Relaxed crystal structures

BaZnCl4 (Pnna), relaxed in r2SCAN+rVV10:
{"group": "Pnna", "cell": {"a": 7.232, "b": 9.77, "c": 9.489}, "sites": [["Ba", "4d", 0.1799, 0.25, 0.25], ["Zn", "4c", 0.25, 0, 0.6784], ["Cl", "8e", 0.0032, 0.5393, 0.3141], ["Cl", "8e", 0.1628, 0.6849, 0.9488]]}

CsAlCl4 (Pnma), relaxed in r2SCAN+rVV10:
{"group": "Pnma", "cell": {"a": 11.576, "b": 6.983, "c": 9.217}, "sites": [["Cs", "4c", 0.1799, 0.25, 0.1696], ["Al", "4c", 0.0736, 0.25, 0.6934], ["Cl", "4c", 0.9149, 0.25, 0.5748], ["Cl", "4c", 0.2224, 0.25, 0.5553], ["Cl", "8d", 0.0832, 0.0031, 0.8316]]}

CsScCl4 (P-62m), relaxed in r2SCAN+rVV10:
{"group": "P-62m", "cell": {"a": 11.416, "c": 4.973}, "sites": [["Cs", "3g", 0.581, 0, 0.5], ["Sc", "3f", 0.2486, 0, 0], ["Cl", "3f", 0.8147, 0, 0], ["Cl", "3g", 0.2324, 0, 0.5], ["Cl", "6j", 0.4791, 0.1757, 0]]}

CsBCl4 (Pnma), relaxed in r2SCAN+rVV10:
{"group": "Pnma", "cell": {"a": 11.356, "b": 6.605, "c": 8.888}, "sites": [["Cs", "4c", 0.1772, 0.25, 0.1733], ["B", "4c", 0.0773, 0.25, 0.7014], ["Cl", "4c", 0.9368, 0.25, 0.5981], ["Cl", "4c", 0.2053, 0.25, 0.5704], ["Cl", "8d", 0.0872, 0.0215, 0.825]]}

TlBCl4 (P-1), relaxed in r2SCAN+rVV10:
{"group": "P-1", "cell": {"a": 3.815, "b": 5.301, "c": 31.755, "alpha": 91.97, "beta": 92.38, "gamma": 92.61}, "sites": [["Tl", "2i", 0.018, 0.2613, 0.0429], ["Tl", "2i", 0.0283, 0.7898, 0.1259], ["B", "2i", 0.7417, 0.7954, 0.2604], ["B", "2i", 0.1425, 0.0934, 0.4198], ["Cl", "2i", 0.5164, 0.7563, 0.0447], ["Cl", "2i", 0.5446, 0.2621, 0.1249], ["Cl", "2i", 0.5774, 0.6113, 0.2169], ["Cl", "2i", 0.6746, 0.6927, 0.3109], ["Cl", "2i", 0.9812, 0.0769, 0.253], ["Cl", "2i", 0.2355, 0.2239, 0.3718], ["Cl", "2i", 0.2813, 0.2512, 0.4669], ["Cl", "2i", 0.9053, 0.8047, 0.4209]]}

TlAsCl4 (P-1), relaxed in r2SCAN+rVV10:
{"group": "P-1", "cell": {"a": 4.041, "b": 6.078, "c": 29.791, "alpha": 94.84, "beta": 95.15, "gamma": 108.92}, "sites": [["Tl", "2i", 0.1555, 0.2482, 0.0411], ["Tl", "2i", 0.0089, 0.8611, 0.1278], ["As", "2i", 0.7573, 0.7895, 0.2621], ["As", "2i", 0.9438, -0.0023, 0.4198], ["Cl", "2i", 0.4133, 0.7661, 0.0505], ["Cl", "2i", 0.7445, 0.3227, 0.1186], ["Cl", "2i", 0.3705, 0.5714, 0.206], ["Cl", "2i", 0.4525, 0.653, 0.3172], ["Cl", "2i", 0.6358, 0.1148, 0.2563], ["Cl", "2i", 0.2365, 0.143, 0.3643], ["Cl", "2i", 0.3438, 0.2145, 0.4751], ["Cl", "2i", 0.0661, 0.6708, 0.4206]]}

RbAsCl4 (P-1), relaxed in r2SCAN+rVV10:
{"group": "P-1", "cell": {"a": 4.167, "b": 6.31, "c": 29.326, "alpha": 84.36, "beta": 83.77, "gamma": 109.5}, "sites": [["Rb", "2i", -0.1721, 0.2403, 0.0448], ["Rb", "2i", -0.0288, 0.6247, 0.1335], ["As", "2i", 0.9766, 1.0296, 0.2366], ["As", "2i", 1.1158, 0.1113, 0.4207], ["Cl", "2i", 0.5759, 0.7046, 0.0447], ["Cl", "2i", 0.2277, 0.183, 0.1335], ["Cl", "2i", 0.5082, 0.7639, 0.218], ["Cl", "2i", 0.8773, 0.8912, 0.3102], ["Cl", "2i", 0.761, 0.3061, 0.2428], ["Cl", "2i", 0.5075, 0.3291, 0.3639], ["Cl", "2i", 0.3963, 0.242, 0.4771], ["Cl", "2i", 0.2311, 0.7969, 0.4178]]}

CsAsCl4 (P-1), relaxed in r2SCAN+rVV10:
{"group": "P-1", "cell": {"a": 4.178, "b": 5.755, "c": 30.533, "alpha": 85.54, "beta": 86.31, "gamma": 89.48}, "sites": [["Cs", "2i", -0.0195, 0.2306, 0.0471], ["Cs", "2i", -0.0727, 0.6889, 0.1415], ["As", "2i", 1.1753, 0.9466, 0.2781], ["As", "2i", 1.0428, 0.1073, 0.423], ["Cl", "2i", 0.4756, 0.7305, 0.048], ["Cl", "2i", 0.4412, 0.1954, 0.1403], ["Cl", "2i", 0.2864, 0.615, 0.2487], ["Cl", "2i", 0.8194, 0.8048, 0.3304], ["Cl", "2i", 0.8473, 0.0908, 0.2293], ["Cl", "2i", 0.3201, 0.2932, 0.3675], ["Cl", "2i", 0.2707, 0.2529, 0.4777], ["Cl", "2i", 0.3102, 0.7806, 0.4244]]}
